Relaxed point defects in Fe2V7Mn6 (P4/mmm)

Each is one defect in a periodic cell, named by the atoms that it adds and removes. Nearby atoms may have rearranged, and its site needn't be the most stable one. Unless it was free, the lattice is the bulk crystal's, which may come from another functional.

One V vacancy (Fe32Mn96V111, net moment 76.8 μB), relaxed in r2SCAN:
239
Lattice="5.9335 5.9335 0 -5.9335 5.9335 0 0 0 44.4502" pbc="T T T"
Fe -0.002 2.962 0.025
Fe -2.971 5.931 0.025
Fe -0.001 5.932 0.028
Fe 2.957 8.89 0.03
Fe 3 3 0.077
Fe 2.997 5.879 0.064
Fe 5.857 5.856 0.105
Fe -0.054 8.93 0.064
Fe -1.498 1.517 1.426
Fe 1.461 1.46 1.411
Fe -4.416 4.435 1.426
Fe -1.486 4.447 1.422
Fe 1.452 4.438 1.434
Fe -1.495 7.385 1.434
Fe 1.481 7.414 1.405
V 0 2.936 2.82
V -2.964 2.97 2.817
V 2.972 2.972 2.791
V -2.998 5.933 2.82
V 0.003 5.936 2.813
V 3.039 5.918 2.769
Fe 5.91 5.91 2.753
V -0.015 8.972 2.769
Mn -1.477 1.482 4.322
Mn 1.506 1.506 4.328
Mn 4.443 4.442 4.346
Mn -4.451 4.456 4.322
Mn -1.48 4.453 4.324
Mn 1.494 4.456 4.316
Mn -1.477 7.427 4.316
Mn 1.488 7.421 4.303
V 0.008 0.007 5.745
V -2.964 2.969 5.787
V 0.005 2.976 5.79
V 2.972 2.971 5.794
V -2.957 5.938 5.79
V 0.007 5.94 5.781
V 2.97 5.937 5.782
V 0.004 8.903 5.782
Mn -1.479 1.486 7.28
Mn 1.486 1.486 7.284
Mn -4.447 4.454 7.28
Mn -1.48 4.454 7.281
Mn 1.486 4.455 7.281
Mn 4.456 4.456 7.287
Mn -1.478 7.419 7.281
Mn 1.487 7.42 7.277
V 0.003 0.003 8.761
V -2.964 2.969 8.768
V 0.003 2.969 8.769
V 2.97 2.97 8.771
V -2.964 5.936 8.769
V 0.003 5.937 8.767
V 2.97 5.937 8.767
V 0.004 8.903 8.767
Mn -1.481 1.486 10.258
Mn 1.486 1.485 10.259
Mn -4.448 4.452 10.258
Mn -1.481 4.452 10.258
Mn 1.485 4.452 10.258
Mn 4.452 4.452 10.263
Mn -1.481 7.418 10.258
Mn 1.486 7.419 10.257
V 0.002 0.001 11.749
V -2.965 2.968 11.75
V 0.002 2.968 11.751
V 2.968 2.968 11.751
V -2.965 5.935 11.751
V 0.002 5.935 11.75
V 2.969 5.935 11.75
V 0.002 8.902 11.75
Mn -1.482 1.484 13.241
Mn 1.484 1.484 13.241
Mn -4.449 4.451 13.241
Mn -1.482 4.451 13.241
Mn 1.484 4.451 13.241
Mn 4.451 4.451 13.243
Mn -1.482 7.417 13.241
Mn 1.484 7.417 13.241
V 0.001 0 14.736
V -2.966 2.967 14.736
V 0.001 2.967 14.736
V 2.967 2.967 14.737
V -2.966 5.934 14.736
V 0.001 5.934 14.737
V 2.968 5.934 14.736
V 0 8.901 14.736
Mn -1.483 1.483 16.229
Mn 1.484 1.483 16.229
Mn -4.45 4.45 16.229
Mn -1.483 4.45 16.229
Mn 1.483 4.45 16.23
Mn 4.45 4.45 16.23
Mn -1.483 7.417 16.23
Mn 1.483 7.417 16.23
V 0 -0.001 17.737
V -2.967 2.966 17.737
V 0 2.966 17.737
V 2.967 2.966 17.737
V -2.967 5.933 17.737
V 0 5.933 17.737
V 2.967 5.933 17.737
V 0 8.9 17.737
Mn 1.483 1.482 19.222
Mn -1.484 4.449 19.222
Mn 1.483 4.449 19.222
Mn 4.45 4.449 19.222
Mn -1.484 7.416 19.222
Mn 1.483 7.416 19.222
Mn 4.45 7.416 19.222
Mn 1.483 10.383 19.222
V -0.001 2.965 20.762
V 2.966 2.965 20.762
V -2.968 5.932 20.762
V -0.001 5.932 20.762
V 2.966 5.932 20.762
V 5.933 5.932 20.762
V -0.001 8.899 20.762
V 2.966 8.899 20.762
Fe 1.482 1.482 22.241
Fe -1.485 4.449 22.241
Fe 1.482 4.449 22.241
Fe 4.449 4.449 22.24
Fe -1.485 7.415 22.241
Fe 1.482 7.415 22.241
Fe 4.449 7.415 22.241
Fe 1.482 10.382 22.241
V -0.001 2.965 23.721
V 2.965 2.965 23.721
V -2.968 5.932 23.721
V -0.001 5.932 23.721
V 2.965 5.932 23.721
V 5.932 5.932 23.721
V -0.001 8.898 23.721
V 2.965 8.898 23.721
Mn 1.481 1.481 25.261
Mn -1.485 4.448 25.261
Mn 1.482 4.448 25.261
Mn 4.448 4.448 25.26
Mn -1.485 7.415 25.261
Mn 1.482 7.415 25.261
Mn 4.448 7.415 25.261
Mn 1.481 10.381 25.261
V -0.002 2.964 26.748
V 2.964 2.964 26.747
V -2.969 5.931 26.748
V -0.002 5.931 26.747
V 2.965 5.931 26.747
V 5.931 5.931 26.747
V -0.002 8.898 26.747
V 2.965 8.898 26.747
Mn 1.481 1.48 28.255
Mn -1.486 4.447 28.256
Mn 1.481 4.447 28.255
Mn 4.447 4.447 28.255
Mn -1.486 7.414 28.255
Mn 1.481 7.414 28.255
Mn 4.447 7.414 28.255
Mn 1.481 10.381 28.255
V -0.003 2.963 29.75
V 2.964 2.963 29.75
V -2.97 5.93 29.75
V -0.003 5.93 29.75
V 2.964 5.93 29.75
V 5.93 5.93 29.75
V -0.003 8.897 29.75
V 2.964 8.897 29.75
Mn 1.48 1.479 31.246
Mn -1.487 4.446 31.247
Mn 1.48 4.446 31.247
Mn 4.446 4.446 31.246
Mn -1.487 7.413 31.247
Mn 1.48 7.413 31.247
Mn 4.446 7.413 31.246
Mn 1.48 10.379 31.246
V -0.004 2.962 32.738
V 2.962 2.962 32.738
V -2.971 5.929 32.738
V -0.004 5.929 32.738
V 2.962 5.929 32.738
V 5.929 5.929 32.738
V -0.004 8.895 32.738
V 2.962 8.895 32.738
Mn 1.478 1.478 34.232
Mn -1.489 4.445 34.232
Mn 1.478 4.445 34.232
Mn 4.445 4.444 34.232
Mn -1.489 7.411 34.232
Mn 1.478 7.411 34.232
Mn 4.445 7.411 34.232
Mn 1.478 10.378 34.232
V -0.006 2.961 35.723
V 2.961 2.96 35.724
V -2.973 5.927 35.723
V -0.006 5.927 35.723
V 2.961 5.927 35.723
V 5.928 5.927 35.724
V -0.006 8.894 35.723
V 2.961 8.894 35.723
Mn 1.476 1.476 37.211
Mn -1.49 4.443 37.212
Mn 1.476 4.443 37.212
Mn 4.443 4.443 37.21
Mn -1.49 7.409 37.212
Mn 1.477 7.41 37.211
Mn 4.443 7.41 37.212
Mn 1.477 10.376 37.212
V -0.008 2.96 38.709
V 2.959 2.958 38.712
V -2.974 5.925 38.709
V -0.008 5.925 38.709
V 2.958 5.925 38.711
V 5.925 5.925 38.713
V -0.008 8.892 38.711
V 2.959 8.892 38.71
Mn 1.474 1.473 40.175
Mn -1.491 4.442 40.178
Mn 1.473 4.441 40.179
Mn 4.441 4.44 40.172
Mn -1.492 7.406 40.179
Mn 1.475 7.408 40.173
Mn 4.441 7.409 40.178
Mn 1.476 10.375 40.178
V -0.011 2.958 41.692
V 2.951 2.951 41.699
V -2.975 5.922 41.692
V -0.01 5.923 41.69
V 2.954 5.927 41.694
V 5.927 5.926 41.704
V -0.006 8.887 41.694
V 2.959 8.893 41.695
Fe 4.436 4.435 43.05
Fe 1.468 1.467 43.094
Fe -1.49 4.443 43.09
Fe 1.488 4.438 43.104
Fe -1.495 7.421 43.104
Fe 1.475 7.408 43.088
Fe 4.439 7.396 43.105
Fe 1.463 10.372 43.105

One Mn vacancy (Fe32Mn95V112, net moment 72 μB), relaxed in r2SCAN:
239
Lattice="5.9335 5.9335 0 -5.9335 5.9335 0 0 0 44.4502" pbc="T T T"
Fe -2.965 2.968 0.018
Fe -0.003 2.97 0.015
Fe 2.97 2.97 0.015
Fe -2.963 5.93 0.015
Fe -0.001 5.932 0.018
Fe 2.968 5.932 0.018
Fe 5.93 5.93 0.015
Fe -0.001 8.902 0.018
Fe -1.475 1.483 1.413
Fe 1.483 1.483 1.396
Fe 1.483 4.442 1.413
Fe -4.45 4.459 1.413
Fe -1.483 4.45 1.428
Fe 4.45 4.45 1.428
Fe -1.492 7.417 1.413
Fe 1.483 7.417 1.401
V 0.021 0.021 2.819
V 0.021 2.946 2.819
V 2.946 2.946 2.819
V 0.002 5.935 2.803
V 2.965 5.935 2.803
V -2.987 5.954 2.819
V 0.002 8.899 2.803
V 2.965 8.899 2.803
Mn -1.483 4.45 4.31
Mn 1.483 4.48 4.303
Mn 4.45 4.45 4.31
Mn -1.453 7.417 4.303
Mn 1.483 7.417 4.306
Mn 4.42 7.417 4.303
Mn 1.483 10.354 4.303
V 0.027 0.027 5.734
V 0.027 2.939 5.734
V 2.939 2.939 5.734
V -2.994 5.961 5.734
V -2.965 2.969 5.765
V -0.002 5.932 5.765
V 2.969 5.932 5.765
V -0.002 8.902 5.765
Mn -1.483 4.45 7.25
Mn 4.45 4.45 7.25
Mn -1.473 1.483 7.252
Mn 1.483 1.483 7.291
Mn 1.483 4.44 7.252
Mn -4.45 4.461 7.252
Mn -1.494 7.417 7.252
Mn 1.483 7.417 7.258
V 0.001 0.001 8.736
V -2.965 2.969 8.738
V 0.001 2.966 8.736
V 2.966 2.966 8.736
V -2.967 5.934 8.736
V -0.002 5.932 8.738
V 2.969 5.932 8.738
V -0.002 8.902 8.738
Mn -1.484 1.483 10.23
Mn 1.483 1.483 10.241
Mn -4.45 4.449 10.23
Mn -1.483 4.45 10.233
Mn 1.483 4.451 10.23
Mn 4.45 4.45 10.233
Mn -1.483 7.417 10.23
Mn 1.483 7.417 10.23
V 0 0 11.721
V -2.966 2.967 11.723
V 0 2.967 11.721
V 2.967 2.967 11.721
V -2.967 5.934 11.721
V 0 5.933 11.723
V 2.967 5.933 11.723
V 0 8.901 11.723
Mn -1.483 1.483 13.214
Mn 1.483 1.483 13.221
Mn -4.45 4.45 13.214
Mn -1.483 4.45 13.215
Mn 1.483 4.45 13.214
Mn 4.45 4.45 13.215
Mn -1.483 7.417 13.214
Mn 1.483 7.417 13.215
V 0 0 14.71
V -2.967 2.967 14.711
V 0 2.967 14.71
V 2.967 2.967 14.71
V -2.967 5.934 14.71
V 0 5.934 14.711
V 2.967 5.934 14.711
V 0 8.9 14.711
Mn -1.483 1.483 16.205
Mn 1.483 1.483 16.206
Mn -4.45 4.45 16.205
Mn -1.483 4.45 16.205
Mn 1.483 4.45 16.205
Mn 4.45 4.45 16.205
Mn -1.483 7.417 16.205
Mn 1.483 7.417 16.206
V 0 0 17.713
V -2.967 2.967 17.714
V 0 2.967 17.713
V 2.967 2.967 17.713
V -2.967 5.934 17.713
V 0 5.934 17.714
V 2.967 5.934 17.714
V 0 8.9 17.714
Mn -1.483 1.483 19.2
Mn 1.483 1.483 19.2
Mn -4.45 4.45 19.2
Mn -1.483 4.45 19.2
Mn 1.483 4.45 19.2
Mn 4.45 4.45 19.2
Mn -1.483 7.417 19.2
Mn 1.483 7.417 19.2
V 0 0 20.74
V -2.967 2.967 20.741
V 0 2.967 20.74
V 2.967 2.967 20.74
V -2.967 5.934 20.74
V 0 5.934 20.741
V 2.967 5.934 20.741
V 0 8.9 20.741
Fe -1.483 1.483 22.22
Fe 1.483 1.483 22.219
Fe -4.45 4.45 22.22
Fe -1.483 4.45 22.22
Fe 1.483 4.45 22.22
Fe 4.45 4.45 22.22
Fe -1.483 7.417 22.22
Fe 1.483 7.417 22.219
V 0 0 23.701
V -2.967 2.967 23.701
V 0 2.967 23.701
V 2.967 2.967 23.701
V -2.967 5.934 23.701
V 0 5.933 23.701
V 2.967 5.933 23.701
V 0 8.9 23.701
Mn -1.483 1.483 25.241
Mn 1.483 1.483 25.241
Mn -4.45 4.45 25.241
Mn -1.483 4.45 25.241
Mn 1.483 4.45 25.241
Mn 4.45 4.45 25.241
Mn -1.483 7.417 25.241
Mn 1.483 7.417 25.241
V 0 0 26.728
V -2.967 2.967 26.728
V 0 2.967 26.728
V 2.967 2.967 26.728
V -2.967 5.934 26.728
V 0 5.933 26.728
V 2.967 5.933 26.728
V 0 8.9 26.728
Mn -1.483 1.483 28.236
Mn 1.483 1.483 28.236
Mn -4.45 4.45 28.236
Mn -1.483 4.45 28.236
Mn 1.483 4.45 28.236
Mn 4.45 4.45 28.236
Mn -1.483 7.417 28.236
Mn 1.483 7.417 28.236
V 0 0 29.731
V -2.967 2.967 29.73
V 0 2.967 29.731
V 2.967 2.967 29.731
V -2.967 5.934 29.731
V 0 5.933 29.73
V 2.967 5.933 29.73
V 0 8.9 29.73
Mn -1.483 1.483 31.227
Mn 1.483 1.483 31.227
Mn -4.45 4.45 31.227
Mn -1.483 4.45 31.227
Mn 1.483 4.45 31.227
Mn 4.45 4.45 31.227
Mn -1.483 7.417 31.227
Mn 1.483 7.417 31.227
V 0 0 32.719
V -2.967 2.967 32.719
V 0 2.967 32.719
V 2.967 2.967 32.719
V -2.967 5.934 32.719
V 0 5.933 32.719
V 2.967 5.933 32.719
V 0 8.9 32.719
Mn -1.483 1.483 34.212
Mn 1.483 1.483 34.211
Mn -4.45 4.45 34.212
Mn -1.483 4.45 34.212
Mn 1.483 4.45 34.212
Mn 4.45 4.45 34.212
Mn -1.483 7.417 34.212
Mn 1.483 7.417 34.212
V 0 0 35.703
V -2.967 2.967 35.703
V 0 2.967 35.703
V 2.967 2.967 35.703
V -2.967 5.934 35.703
V 0 5.934 35.703
V 2.967 5.934 35.703
V 0 8.9 35.703
Mn -1.483 1.483 37.192
Mn 1.483 1.483 37.189
Mn -4.45 4.45 37.192
Mn -1.483 4.45 37.192
Mn 1.483 4.45 37.192
Mn 4.45 4.45 37.192
Mn -1.483 7.417 37.192
Mn 1.483 7.417 37.192
V 0 0 38.689
V -2.967 2.967 38.69
V 0 2.967 38.689
V 2.967 2.967 38.689
V -2.967 5.933 38.689
V 0 5.933 38.69
V 2.967 5.933 38.69
V 0 8.9 38.69
Mn -1.483 1.483 40.156
Mn 1.483 1.483 40.15
Mn 1.483 4.45 40.156
Mn -4.45 4.451 40.156
Mn -1.483 4.45 40.156
Mn 4.45 4.45 40.156
Mn -1.484 7.417 40.156
Mn 1.483 7.417 40.156
V 0 0 41.672
V -2.967 2.967 41.672
V 0 2.967 41.672
V 2.967 2.967 41.672
V -2.967 5.934 41.672
V 0 5.934 41.672
V 2.967 5.934 41.672
V 0 8.9 41.672
Fe -1.484 1.483 43.071
Fe 1.483 1.483 43.07
Fe -4.45 4.449 43.071
Fe -1.483 4.45 43.069
Fe 1.483 4.451 43.071
Fe 4.45 4.45 43.069
Fe -1.483 7.417 43.071
Fe 1.483 7.417 43.071

One Fe vacancy (Fe31Mn96V112, net moment 71.7 μB), relaxed in r2SCAN:
239
Lattice="5.9335 5.9335 0 -5.9335 5.9335 0 0 0 44.4502" pbc="T T T"
Fe -2.963 2.97 0.007
Fe -0.003 5.93 0.007
Fe 2.97 5.93 0.007
Fe -0.003 8.904 0.007
Fe 0.049 0.049 0.051
Fe 0.049 2.918 0.051
Fe 2.918 2.918 0.051
Fe -3.016 5.982 0.051
Fe -1.483 4.45 1.384
Fe 1.483 4.477 1.415
Fe 4.45 4.45 1.384
Fe -1.457 7.417 1.415
Fe 1.483 7.417 1.4
Fe 4.423 7.417 1.415
Fe 1.483 10.357 1.415
V 0.006 0.006 2.762
V 0.006 2.961 2.762
V 2.961 2.961 2.762
V -2.973 5.94 2.762
V 0.002 5.936 2.794
V 2.965 5.936 2.794
V 0.002 8.898 2.794
V 2.965 8.898 2.794
Mn -1.477 1.483 4.302
Mn 1.483 1.483 4.323
Mn 1.483 4.444 4.302
Mn -4.45 4.456 4.302
Mn -1.483 4.45 4.289
Mn 4.45 4.45 4.289
Mn -1.49 7.417 4.302
Mn 1.483 7.417 4.307
V 0 0 5.768
V -2.966 2.968 5.768
V 0 2.967 5.768
V 2.967 2.967 5.768
V -2.966 5.933 5.768
V -0.001 5.932 5.768
V 2.968 5.932 5.768
V -0.001 8.901 5.768
Mn -1.484 1.483 7.265
Mn 1.483 1.483 7.274
Mn -4.45 4.449 7.265
Mn -1.483 4.45 7.263
Mn 1.483 4.451 7.265
Mn 4.45 4.45 7.263
Mn -1.482 7.417 7.265
Mn 1.483 7.417 7.266
V 0 0 8.752
V -2.967 2.967 8.752
V 0 2.967 8.752
V 2.967 2.967 8.752
V -2.966 5.933 8.752
V 0 5.933 8.752
V 2.967 5.933 8.752
V 0 8.9 8.752
Mn -1.484 1.483 10.243
Mn 1.483 1.483 10.249
Mn -4.45 4.45 10.243
Mn -1.483 4.45 10.242
Mn 1.483 4.45 10.243
Mn 4.45 4.45 10.242
Mn -1.483 7.417 10.243
Mn 1.483 7.417 10.244
V 0 0 11.735
V -2.967 2.967 11.735
V 0 2.967 11.735
V 2.967 2.967 11.735
V -2.967 5.934 11.735
V 0 5.934 11.735
V 2.967 5.934 11.735
V 0 8.9 11.735
Mn -1.483 1.483 13.226
Mn 1.483 1.483 13.228
Mn -4.45 4.45 13.226
Mn -1.483 4.45 13.226
Mn 1.483 4.45 13.226
Mn 4.45 4.45 13.226
Mn -1.483 7.417 13.226
Mn 1.483 7.417 13.226
V 0 0 14.721
V -2.967 2.967 14.722
V 0 2.967 14.721
V 2.967 2.967 14.721
V -2.967 5.934 14.721
V 0 5.934 14.722
V 2.967 5.934 14.722
V 0 8.9 14.722
Mn -1.483 1.483 16.215
Mn 1.483 1.483 16.215
Mn -4.45 4.45 16.215
Mn -1.483 4.45 16.215
Mn 1.483 4.45 16.215
Mn 4.45 4.45 16.215
Mn -1.483 7.417 16.215
Mn 1.483 7.417 16.215
V 0 0 17.722
V -2.967 2.967 17.722
V 0 2.967 17.722
V 2.967 2.967 17.722
V -2.967 5.934 17.722
V 0 5.934 17.722
V 2.967 5.934 17.722
V 0 8.9 17.722
Mn -1.483 1.483 19.208
Mn 1.483 1.483 19.208
Mn -4.45 4.45 19.208
Mn -1.483 4.45 19.208
Mn 1.483 4.45 19.208
Mn 4.45 4.45 19.208
Mn -1.483 7.417 19.208
Mn 1.483 7.417 19.208
V 0 0 20.747
V -2.967 2.967 20.747
V 0 2.967 20.747
V 2.967 2.967 20.747
V -2.967 5.934 20.747
V 0 5.934 20.747
V 2.967 5.934 20.747
V 0 8.9 20.747
Fe -1.483 1.483 22.227
Fe 1.483 1.483 22.226
Fe -4.45 4.45 22.227
Fe -1.483 4.45 22.227
Fe 1.483 4.45 22.227
Fe 4.45 4.45 22.227
Fe -1.483 7.417 22.227
Fe 1.483 7.417 22.226
V 0 0 23.706
V -2.967 2.967 23.706
V 0 2.967 23.706
V 2.967 2.967 23.706
V -2.967 5.934 23.706
V 0 5.934 23.706
V 2.967 5.934 23.706
V 0 8.9 23.706
Mn -1.483 1.483 25.246
Mn 1.483 1.483 25.245
Mn -4.45 4.45 25.246
Mn -1.483 4.45 25.245
Mn 1.483 4.45 25.246
Mn 4.45 4.45 25.245
Mn -1.483 7.417 25.246
Mn 1.483 7.417 25.246
V 0 0 26.732
V -2.967 2.967 26.732
V 0 2.967 26.732
V 2.967 2.967 26.732
V -2.967 5.934 26.732
V 0 5.934 26.732
V 2.967 5.934 26.732
V 0 8.9 26.732
Mn -1.483 1.483 28.239
Mn 1.483 1.483 28.239
Mn -4.45 4.45 28.239
Mn -1.483 4.45 28.239
Mn 1.483 4.45 28.239
Mn 4.45 4.45 28.239
Mn -1.483 7.417 28.239
Mn 1.483 7.417 28.24
V 0 0 29.733
V -2.967 2.967 29.733
V 0 2.967 29.733
V 2.967 2.967 29.733
V -2.967 5.933 29.733
V 0 5.934 29.733
V 2.967 5.934 29.733
V 0 8.9 29.733
Mn -1.483 1.483 31.23
Mn 1.483 1.483 31.23
Mn -4.45 4.45 31.23
Mn -1.483 4.45 31.23
Mn 1.483 4.45 31.23
Mn 4.45 4.45 31.23
Mn -1.483 7.417 31.23
Mn 1.483 7.417 31.23
V 0 0 32.721
V -2.967 2.967 32.721
V 0 2.967 32.721
V 2.967 2.967 32.721
V -2.967 5.933 32.721
V 0 5.934 32.721
V 2.967 5.934 32.721
V 0 8.9 32.721
Mn -1.483 1.483 34.214
Mn 1.483 1.483 34.215
Mn -4.45 4.45 34.214
Mn -1.483 4.45 34.214
Mn 1.483 4.45 34.214
Mn 4.45 4.45 34.214
Mn -1.483 7.417 34.214
Mn 1.483 7.417 34.215
V 0 0 35.705
V -2.967 2.967 35.705
V 0 2.967 35.705
V 2.967 2.967 35.705
V -2.967 5.933 35.705
V 0 5.934 35.705
V 2.967 5.934 35.705
V 0 8.9 35.705
Mn -1.484 1.483 37.194
Mn 1.483 1.483 37.192
Mn -4.45 4.45 37.194
Mn -1.483 4.45 37.192
Mn 1.483 4.45 37.194
Mn 4.45 4.45 37.192
Mn -1.483 7.417 37.194
Mn 1.483 7.417 37.194
V 0 0 38.692
V -2.967 2.966 38.69
V 0 2.967 38.692
V 2.967 2.967 38.692
V -2.967 5.934 38.692
V 0 5.934 38.69
V 2.966 5.934 38.69
V 0 8.9 38.69
Mn 1.483 1.483 40.154
Mn -1.483 4.45 40.154
Mn 1.483 4.452 40.16
Mn 4.45 4.45 40.154
Mn -1.482 7.417 40.16
Mn 1.483 7.417 40.159
Mn 4.448 7.417 40.16
Mn 1.483 10.382 40.16
V -0.004 2.971 41.676
V 2.971 2.971 41.676
V -2.962 5.929 41.676
V 0.002 5.935 41.673
V 2.965 5.935 41.673
V 5.929 5.929 41.676
V 0.002 8.899 41.673
V 2.965 8.899 41.673
Fe 1.483 1.483 43.03
Fe -1.47 1.483 43.086
Fe 1.483 4.436 43.086
Fe -4.45 4.464 43.086
Fe -1.483 4.45 43.068
Fe 4.45 4.45 43.068
Fe -1.497 7.417 43.086
Fe 1.483 7.417 43.07
